Relaxed structures from a DFT study of Ag on Ti's site at the prismatic ⟨a⟩ edge dislocation in Ti (P63/mmc)

They can include metastable forms and reference structures, such as a clean host or a free molecule. Learned potentials proposed many of the starting structures, and made any amorphous part.

The defect in the dipole's cell (AgTi647), relaxed in PBEsol with the first 420 atoms held:
648
Lattice="39.0903 0 0 1.3669 30.2865 0 0 0 9.1859" pbc="T T T"
Ti 23.411 1.481 0.001
Ti 20.424 1.571 0.001
Ti 2.349 1.72 0.001
Ti 17.387 1.731 0.001
Ti 5.351 1.794 0.001
Ti 8.366 1.8 0.001
Ti 11.387 1.804 0.001
Ti 14.396 1.802 0.001
Ti 24.913 3.932 0.001
Ti 27.893 3.876 0.001
Ti 21.937 4.013 0.001
Ti 36.849 3.979 0.001
Ti 0.764 4.079 0.001
Ti 18.945 4.115 0.001
Ti 3.854 4.269 0.001
Ti 6.862 4.295 0.001
Ti 9.87 4.295 0.001
Ti 12.877 4.305 0.001
Ti 15.878 4.289 0.001
Ti 26.432 6.398 0.001
Ti 29.382 6.362 0.001
Ti 32.337 6.375 0.001
Ti 35.302 6.436 0.001
Ti 23.477 6.478 0.001
Ti 38.282 6.525 0.001
Ti 2.228 6.642 0.002
Ti 20.506 6.574 0.001
Ti 17.483 6.685 0.001
Ti 5.391 6.898 0.001
Ti 8.375 6.884 0.002
Ti 11.351 6.891 0.001
Ti 14.333 6.92 0.001
Ti 27.943 8.894 0.002
Ti 30.827 8.877 0.002
Ti 33.71 8.913 0.002
Ti 25.071 8.961 0.001
Ti 36.578 9 0.001
Ti 22.211 9.059 0.001
Ti 39.423 9.109 0.001
Ti 19.377 9.171 0.001
Ti 3.113 9.296 0.001
Ti 16.602 9.344 0.001
Ti 5.839 9.607 0.001
Ti 8.523 9.632 0
Ti 11.192 9.638 0.001
Ti 13.875 9.627 0
Ti 29.385 11.42 0.002
Ti 32.224 11.43 0.001
Ti 26.554 11.479 0.002
Ti 35.054 11.508 0.001
Ti 23.729 11.575 0.001
Ti 37.869 11.627 0.001
Ti 20.923 11.703 0.001
Ti 1.561 11.802 0.001
Ti 18.141 11.864 0.001
Ti 4.327 12.024 0.001
Ti 15.372 12.058 0
Ti 7.117 12.158 0
Ti 9.85 12.176 0
Ti 12.583 12.172 0
Ti 25.189 14.102 0.001
Ti 22.401 14.231 0.001
Ti 19.621 14.385 0.001
Ti 2.85 14.49 0
Ti 16.836 14.532 0
Ti 5.649 14.619 0
Ti 14.035 14.642 0
Ti 8.451 14.713 0
Ti 11.234 14.721 0
Ti 23.858 16.759 0.001
Ti 21.082 16.904 0.001
Ti 18.288 17.035 0.001
Ti 15.478 17.134 0
Ti 7.008 17.199 0
Ti 12.66 17.216 0
Ti 9.834 17.254 0
Ti 22.557 19.407 0.001
Ti 19.756 19.527 0.001
Ti 16.933 19.626 0.001
Ti 8.393 19.742 0
Ti 14.098 19.705 0
Ti 11.25 19.751 0
Ti 21.252 21.999 0.001
Ti 18.423 22.095 0.001
Ti 6.919 22.209 0
Ti 9.806 22.24 0
Ti 12.693 22.23 0
Ti 15.567 22.177 0
Ti 17.145 24.63 0.001
Ti 20.098 24.551 0.001
Ti 8.299 24.703 0.001
Ti 11.252 24.716 0.001
Ti 14.201 24.69 0
Ti 21.702 26.948 0.001
Ti 6.763 27.138 0.001
Ti 15.732 27.129 0.001
Ti 18.709 27.059 0.001
Ti 9.754 27.17 0.001
Ti 12.748 27.167 0.001
Ti 23.264 29.322 0.001
Ti 20.234 29.476 0.001
Ti 5.241 29.573 0.001
Ti 8.236 29.614 0.001
Ti 11.249 29.623 0.001
Ti 14.257 29.614 0.001
Ti 17.243 29.571 0.001
Ti 21.884 0.766 2.297
Ti 18.854 0.921 2.297
Ti 3.864 1.004 2.298
Ti 6.856 1.041 2.298
Ti 9.875 1.048 2.298
Ti 12.889 1.037 2.298
Ti 15.872 0.995 2.297
Ti 26.385 3.129 2.298
Ti 23.403 3.187 2.298
Ti 20.412 3.292 2.297
Ti 38.373 3.281 2.298
Ti 2.346 3.454 2.298
Ti 5.339 3.489 2.298
Ti 8.357 3.471 2.298
Ti 11.383 3.473 2.298
Ti 14.395 3.491 2.297
Ti 17.376 3.454 2.297
Ti 24.949 5.619 2.298
Ti 27.9 5.572 2.298
Ti 30.854 5.567 2.298
Ti 33.814 5.604 2.298
Ti 22 5.694 2.297
Ti 36.776 5.669 2.298
Ti 0.678 5.772 2.298
Ti 19.022 5.796 2.297
Ti 3.771 5.925 2.298
Ti 6.843 5.861 2.298
Ti 9.865 5.852 2.298
Ti 12.887 5.869 2.298
Ti 15.95 5.94 2.297
Ti 29.377 8.042 2.298
Ti 23.627 8.146 2.298
Ti 26.494 8.072 2.298
Ti 32.266 8.056 2.298
Ti 35.148 8.111 2.298
Ti 20.787 8.239 2.297
Ti 38.002 8.199 2.298
Ti 1.756 8.311 2.298
Ti 7.156 8.42 2.299
Ti 9.861 8.409 2.297
Ti 12.566 8.43 2.298
Ti 17.958 8.35 2.297
Ti 4.507 8.522 2.297
Ti 15.214 8.545 2.297
Ti 27.948 10.547 2.298
Ti 30.805 10.533 2.298
Ti 25.107 10.613 2.298
Ti 33.66 10.571 2.298
Ti 22.278 10.708 2.297
Ti 36.501 10.655 2.298
Ti 19.467 10.822 2.297
Ti 39.325 10.765 2.298
Ti 3.027 10.933 2.298
Ti 8.491 11.031 2.296
Ti 11.216 11.036 2.297
Ti 16.682 10.976 2.297
Ti 5.783 11.106 2.297
Ti 13.925 11.126 2.296
Ti 26.55 13.103 2.298
Ti 23.738 13.198 2.298
Ti 20.94 13.322 2.297
Ti 1.539 13.408 2.297
Ti 18.159 13.468 2.297
Ti 4.312 13.583 2.297
Ti 15.382 13.616 2.296
Ti 7.101 13.678 2.296
Ti 9.845 13.676 2.296
Ti 12.59 13.691 2.296
Ti 25.184 15.696 2.298
Ti 22.398 15.835 2.297
Ti 19.62 15.993 2.297
Ti 16.836 16.133 2.297
Ti 5.642 16.208 2.297
Ti 14.029 16.231 2.296
Ti 8.444 16.283 2.297
Ti 11.225 16.29 2.296
Ti 21.103 18.517 2.297
Ti 18.306 18.656 2.297
Ti 6.988 18.82 2.297
Ti 12.653 18.835 2.297
Ti 15.484 18.76 2.297
Ti 9.82 18.866 2.297
Ti 19.839 21.173 2.297
Ti 16.987 21.277 2.297
Ti 8.358 21.395 2.297
Ti 11.242 21.402 2.297
Ti 14.12 21.357 2.297
Ti 21.61 23.662 2.297
Ti 15.668 23.847 2.297
Ti 18.626 23.76 2.297
Ti 6.816 23.886 2.297
Ti 9.772 23.919 2.297
Ti 12.721 23.905 2.297
Ti 20.179 26.227 2.297
Ti 17.201 26.312 2.297
Ti 8.265 26.399 2.297
Ti 11.247 26.414 2.297
Ti 14.226 26.38 2.297
Ti 21.695 28.668 2.297
Ti 6.75 28.849 2.297
Ti 15.731 28.833 2.297
Ti 18.706 28.764 2.297
Ti 9.744 28.885 2.297
Ti 12.745 28.879 2.297
Ti 23.411 1.481 4.594
Ti 20.424 1.571 4.594
Ti 2.349 1.72 4.594
Ti 17.387 1.73 4.594
Ti 5.351 1.794 4.594
Ti 8.366 1.8 4.594
Ti 11.387 1.803 4.594
Ti 14.396 1.802 4.594
Ti 24.913 3.932 4.594
Ti 27.893 3.875 4.594
Ti 21.937 4.013 4.594
Ti 36.849 3.979 4.594
Ti 0.764 4.079 4.594
Ti 18.945 4.115 4.594
Ti 3.854 4.269 4.594
Ti 6.862 4.295 4.594
Ti 9.87 4.295 4.594
Ti 12.877 4.305 4.594
Ti 15.878 4.289 4.594
Ti 26.432 6.398 4.594
Ti 29.382 6.362 4.594
Ti 32.337 6.375 4.594
Ti 35.302 6.436 4.594
Ti 23.477 6.478 4.594
Ti 38.282 6.525 4.594
Ti 2.228 6.642 4.595
Ti 20.506 6.574 4.594
Ti 17.483 6.685 4.594
Ti 5.39 6.898 4.594
Ti 8.375 6.884 4.595
Ti 11.351 6.89 4.594
Ti 14.332 6.92 4.594
Ti 27.943 8.894 4.594
Ti 30.827 8.877 4.595
Ti 33.71 8.913 4.595
Ti 25.071 8.961 4.594
Ti 36.578 9 4.594
Ti 22.211 9.059 4.594
Ti 39.423 9.109 4.594
Ti 19.377 9.171 4.594
Ti 3.113 9.296 4.594
Ti 16.602 9.344 4.594
Ti 5.839 9.607 4.594
Ti 8.523 9.632 4.593
Ti 11.192 9.638 4.594
Ti 13.875 9.628 4.593
Ti 29.385 11.419 4.595
Ti 32.224 11.43 4.594
Ti 26.554 11.479 4.594
Ti 35.054 11.508 4.594
Ti 23.729 11.575 4.594
Ti 37.869 11.626 4.594
Ti 20.923 11.703 4.594
Ti 1.561 11.802 4.594
Ti 18.142 11.864 4.594
Ti 4.327 12.024 4.593
Ti 15.372 12.058 4.593
Ti 7.117 12.158 4.593
Ti 9.85 12.176 4.593
Ti 12.583 12.172 4.593
Ti 25.189 14.102 4.594
Ti 22.401 14.23 4.594
Ti 19.621 14.385 4.594
Ti 2.85 14.49 4.593
Ti 16.836 14.532 4.593
Ti 5.649 14.619 4.593
Ti 14.035 14.642 4.593
Ti 8.451 14.714 4.593
Ti 11.234 14.721 4.593
Ti 23.858 16.759 4.594
Ti 21.082 16.904 4.594
Ti 18.288 17.035 4.594
Ti 15.478 17.134 4.593
Ti 7.008 17.199 4.593
Ti 12.66 17.216 4.593
Ti 9.834 17.254 4.593
Ti 22.557 19.407 4.594
Ti 19.756 19.527 4.594
Ti 16.933 19.626 4.593
Ti 8.393 19.742 4.593
Ti 14.098 19.705 4.593
Ti 11.25 19.751 4.593
Ti 21.252 21.999 4.594
Ti 18.423 22.095 4.593
Ti 6.919 22.209 4.593
Ti 9.806 22.24 4.593
Ti 12.693 22.23 4.593
Ti 15.567 22.177 4.593
Ti 17.145 24.63 4.593
Ti 20.098 24.551 4.594
Ti 8.299 24.703 4.593
Ti 11.252 24.716 4.593
Ti 14.201 24.69 4.593
Ti 21.702 26.948 4.594
Ti 6.763 27.138 4.594
Ti 15.732 27.129 4.594
Ti 18.709 27.059 4.594
Ti 9.754 27.17 4.594
Ti 12.748 27.167 4.594
Ti 23.264 29.322 4.594
Ti 20.234 29.476 4.594
Ti 5.241 29.573 4.594
Ti 8.236 29.614 4.594
Ti 11.249 29.623 4.594
Ti 14.257 29.615 4.594
Ti 17.243 29.571 4.594
Ti 21.884 0.766 6.89
Ti 18.854 0.92 6.89
Ti 3.864 1.004 6.89
Ti 6.856 1.041 6.891
Ti 9.875 1.048 6.891
Ti 12.889 1.037 6.89
Ti 15.872 0.995 6.89
Ti 26.385 3.129 6.891
Ti 23.403 3.187 6.89
Ti 20.412 3.292 6.89
Ti 38.373 3.281 6.891
Ti 2.346 3.454 6.891
Ti 5.339 3.489 6.891
Ti 8.357 3.471 6.891
Ti 11.383 3.473 6.891
Ti 14.395 3.491 6.89
Ti 17.376 3.454 6.89
Ti 24.949 5.619 6.891
Ti 27.901 5.572 6.891
Ti 30.854 5.567 6.891
Ti 33.814 5.604 6.891
Ti 22 5.694 6.89
Ti 36.776 5.669 6.891
Ti 0.678 5.773 6.891
Ti 19.022 5.796 6.89
Ti 3.771 5.925 6.891
Ti 6.843 5.861 6.89
Ti 9.865 5.852 6.891
Ti 12.887 5.869 6.891
Ti 15.95 5.94 6.89
Ti 29.377 8.042 6.891
Ti 23.627 8.146 6.891
Ti 26.494 8.072 6.891
Ti 32.266 8.056 6.891
Ti 35.148 8.111 6.891
Ti 20.787 8.239 6.89
Ti 38.002 8.199 6.891
Ti 1.756 8.311 6.891
Ti 7.156 8.42 6.893
Ti 9.861 8.409 6.89
Ti 12.566 8.43 6.89
Ti 17.958 8.35 6.89
Ti 4.507 8.522 6.89
Ti 15.214 8.545 6.89
Ti 27.948 10.547 6.891
Ti 30.805 10.533 6.891
Ti 25.107 10.613 6.891
Ti 33.66 10.571 6.891
Ti 22.278 10.708 6.89
Ti 36.501 10.655 6.891
Ti 19.467 10.822 6.89
Ti 39.325 10.765 6.891
Ti 3.027 10.933 6.891
Ti 8.491 11.031 6.889
Ti 11.216 11.037 6.89
Ti 16.682 10.977 6.89
Ti 5.783 11.106 6.89
Ti 13.925 11.126 6.889
Ti 26.55 13.103 6.891
Ti 23.738 13.198 6.891
Ti 20.94 13.322 6.89
Ti 1.539 13.408 6.89
Ti 18.159 13.468 6.89
Ti 4.312 13.583 6.89
Ti 15.382 13.616 6.889
Ti 7.101 13.678 6.889
Ti 9.845 13.676 6.89
Ti 12.59 13.691 6.889
Ti 25.184 15.696 6.891
Ti 22.398 15.835 6.89
Ti 19.62 15.993 6.89
Ti 16.835 16.133 6.89
Ti 5.642 16.209 6.89
Ti 14.029 16.231 6.89
Ti 8.444 16.283 6.89
Ti 11.226 16.29 6.89
Ti 21.103 18.517 6.89
Ti 18.306 18.656 6.89
Ti 6.988 18.82 6.89
Ti 12.653 18.835 6.89
Ti 15.484 18.76 6.89
Ti 9.82 18.866 6.89
Ti 19.839 21.173 6.89
Ti 16.987 21.277 6.89
Ti 8.358 21.395 6.89
Ti 11.242 21.402 6.89
Ti 14.12 21.357 6.89
Ti 21.61 23.662 6.89
Ti 15.668 23.847 6.89
Ti 18.626 23.76 6.89
Ti 6.816 23.886 6.89
Ti 9.772 23.919 6.89
Ti 12.721 23.905 6.89
Ti 20.179 26.227 6.89
Ti 17.201 26.312 6.89
Ti 8.265 26.399 6.89
Ti 11.247 26.414 6.89
Ti 14.226 26.38 6.89
Ti 21.695 28.668 6.89
Ti 6.75 28.849 6.89
Ti 15.731 28.832 6.89
Ti 18.706 28.764 6.89
Ti 9.744 28.885 6.89
Ti 12.745 28.879 6.89
Ti 26.391 1.418 0
Ti 32.385 1.415 0.007
Ti 35.379 1.468 0
Ti 38.38 1.552 0
Ti 30.874 3.868 0.002
Ti 33.862 3.91 0
Ti 27.992 14.011 0.001
Ti 30.794 13.976 0.002
Ti 33.587 14.033 0.001
Ti 39.162 14.309 0
Ti 26.633 16.625 0.002
Ti 29.412 16.56 0.002
Ti 34.914 16.677 0
Ti 4.19 17.103 0.003
Ti 28.069 19.146 0
Ti 30.769 19.206 0.013
Ti 25.329 19.262 0.002
Ti 38.986 19.457 0.016
Ti 2.71 19.585 0.002
Ti 24.062 21.889 -0.001
Ti 37.466 21.912 0.003
Ti 4.045 22.137 0.002
Ti 26.205 24.337 0.004
Ti 29.268 24.402 0.001
Ti 23.085 24.453 0
Ti 38.448 24.469 0.027
Ti 2.369 24.577 0
Ti 24.745 26.787 0
Ti 33.793 26.807 0.042
Ti 36.792 26.8 0.003
Ti 3.768 27.071 0.005
Ti 29.246 29.225 0.004
Ti 32.263 29.239 -0.001
Ti 38.274 29.32 0.012
Ti 2.232 29.473 0
Ti 34.776 21.796 0.14
Ti 32.081 21.851 0.075
Ti 24.878 0.681 2.297
Ti 27.873 0.657 2.298
Ti 30.879 0.666 2.298
Ti 33.907 0.692 2.298
Ti 36.907 0.777 2.298
Ti 0.863 0.931 2.298
Ti 29.377 3.107 2.298
Ti 32.377 3.131 2.298
Ti 35.367 3.181 2.298
Ti 29.375 13.041 2.298
Ti 32.209 13.047 2.298
Ti 35.034 13.129 2.297
Ti 37.842 13.249 2.297
Ti 30.791 15.545 2.298
Ti 27.983 15.591 2.298
Ti 33.586 15.612 2.297
Ti 36.377 15.737 2.297
Ti 39.158 15.904 2.297
Ti 2.842 16.084 2.297
Ti 29.407 18.077 2.297
Ti 32.155 18.079 2.297
Ti 26.637 18.164 2.298
Ti 34.904 18.197 2.297
Ti 23.874 18.347 2.297
Ti 37.668 18.363 2.297
Ti 1.364 18.587 2.297
Ti 4.164 18.734 2.297
Ti 28.097 20.608 2.298
Ti 30.744 20.623 2.296
Ti 33.399 20.669 2.297
Ti 36.182 20.816 2.297
Ti 25.404 20.865 2.297
Ti 22.654 21.05 2.297
Ti 38.899 21.126 2.297
Ti 2.615 21.24 2.297
Ti 5.482 21.334 2.297
Ti 27.792 23.342 2.298
Ti 30.774 23.389 2.297
Ti 33.771 23.472 2.297
Ti 24.648 23.556 2.298
Ti 36.794 23.565 2.297
Ti 39.952 23.699 2.297
Ti 3.851 23.815 2.297
Ti 26.254 25.976 2.298
Ti 29.248 25.981 2.297
Ti 32.231 25.987 2.297
Ti 35.301 25.989 2.297
Ti 23.177 26.124 2.297
Ti 38.368 26.17 2.297
Ti 2.278 26.263 2.297
Ti 5.279 26.343 2.297
Ti 24.733 28.516 2.297
Ti 27.729 28.463 2.297
Ti 30.758 28.469 2.297
Ti 33.781 28.514 2.297
Ti 36.768 28.53 2.297
Ti 39.852 28.683 2.298
Ti 3.765 28.789 2.297
Ti 34.776 21.796 4.455
Ti 32.082 21.852 4.521
Ti 26.39 1.418 4.595
Ti 29.383 1.392 4.597
Ti 32.386 1.414 4.588
Ti 35.379 1.469 4.595
Ti 38.38 1.552 4.596
Ti 30.873 3.868 4.594
Ti 33.862 3.91 4.596
Ti 27.992 14.011 4.595
Ti 30.794 13.976 4.594
Ti 33.587 14.033 4.594
Ti 36.379 14.149 4.596
Ti 39.162 14.309 4.595
Ti 26.633 16.625 4.594
Ti 29.411 16.56 4.593
Ti 32.158 16.588 4.596
Ti 34.914 16.677 4.595
Ti 37.692 16.813 4.601
Ti 1.383 16.982 4.595
Ti 4.19 17.103 4.591
Ti 28.069 19.146 4.596
Ti 30.769 19.205 4.58
Ti 33.471 19.248 4.602
Ti 25.329 19.262 4.594
Ti 36.217 19.301 4.609
Ti 38.986 19.457 4.578
Ti 2.71 19.585 4.592
Ti 5.546 19.679 4.595
Ti 26.779 21.733 4.596
Ti 29.421 21.845 4.605
Ti 24.062 21.889 4.596
Ti 37.466 21.912 4.592
Ti 1.2 22.039 4.605
Ti 4.045 22.137 4.591
Ti 26.205 24.337 4.591
Ti 29.268 24.402 4.593
Ti 32.296 24.424 4.605
Ti 35.303 24.385 4.637
Ti 23.085 24.453 4.595
Ti 38.448 24.469 4.568
Ti 2.369 24.577 4.594
Ti 5.338 24.654 4.597
Ti 24.745 26.787 4.595
Ti 27.746 26.774 4.604
Ti 30.775 26.798 4.605
Ti 33.793 26.806 4.553
Ti 36.792 26.8 4.592
Ti 39.843 26.954 4.603
Ti 3.768 27.071 4.59
Ti 29.246 29.225 4.59
Ti 32.263 29.239 4.596
Ti 26.251 29.252 4.596
Ti 35.278 29.267 4.605
Ti 38.273 29.32 4.583
Ti 2.232 29.473 4.595
Ti 24.877 0.681 6.891
Ti 27.877 0.651 6.891
Ti 30.899 0.667 6.891
Ti 33.894 0.704 6.891
Ti 36.904 0.768 6.891
Ti 0.869 0.931 6.891
Ti 29.376 3.108 6.891
Ti 32.374 3.128 6.891
Ti 35.373 3.182 6.891
Ti 29.375 13.041 6.891
Ti 32.21 13.048 6.891
Ti 35.033 13.131 6.891
Ti 37.842 13.253 6.89
Ti 30.786 15.544 6.891
Ti 27.982 15.592 6.891
Ti 33.586 15.609 6.89
Ti 36.372 15.75 6.89
Ti 39.159 15.909 6.89
Ti 2.843 16.09 6.89
Ti 29.413 18.072 6.89
Ti 32.151 18.097 6.89
Ti 26.639 18.164 6.891
Ti 34.881 18.221 6.89
Ti 23.876 18.347 6.89
Ti 37.668 18.421 6.89
Ti 1.343 18.605 6.89
Ti 4.156 18.728 6.89
Ti 28.113 20.614 6.891
Ti 30.762 20.562 6.889
Ti 33.368 20.673 6.891
Ti 25.406 20.861 6.89
Ti 36.075 20.925 6.89
Ti 22.653 21.049 6.89
Ti 38.855 21.088 6.89
Ti 2.618 21.237 6.89
Ti 5.478 21.338 6.89
Ti 27.796 23.344 6.89
Ti 30.736 23.315 6.89
Ag 33.817 23.354 6.89
Ti 24.652 23.557 6.891
Ti 36.971 23.567 6.89
Ti 39.928 23.725 6.89
Ti 3.839 23.806 6.89
Ti 26.26 25.968 6.891
Ti 29.301 25.95 6.89
Ti 32.353 26.01 6.89
Ti 23.176 26.125 6.89
Ti 35.271 26.077 6.89
Ti 38.343 26.133 6.89
Ti 2.294 26.266 6.89
Ti 5.276 26.346 6.89
Ti 24.74 28.512 6.89
Ti 27.751 28.464 6.89
Ti 30.759 28.477 6.89
Ti 33.775 28.482 6.89
Ti 36.816 28.545 6.89
Ti 39.838 28.695 6.89
Ti 3.762 28.784 6.89
Ti 35.303 24.385 9.143
Ti 29.383 1.392 9.184
Ti 36.379 14.149 9.184
Ti 32.158 16.588 9.184
Ti 37.692 16.812 9.179
Ti 1.383 16.982 9.185
Ti 33.471 19.247 9.179
Ti 36.216 19.301 9.171
Ti 5.546 19.679 9.184
Ti 26.779 21.733 9.182
Ti 29.421 21.845 9.175
Ti 1.199 22.039 9.175
Ti 32.296 24.424 9.176
Ti 5.338 24.654 9.183
Ti 27.746 26.774 9.177
Ti 30.774 26.798 9.176
Ti 39.843 26.954 9.178
Ti 26.251 29.252 9.184
Ti 35.278 29.267 9.176
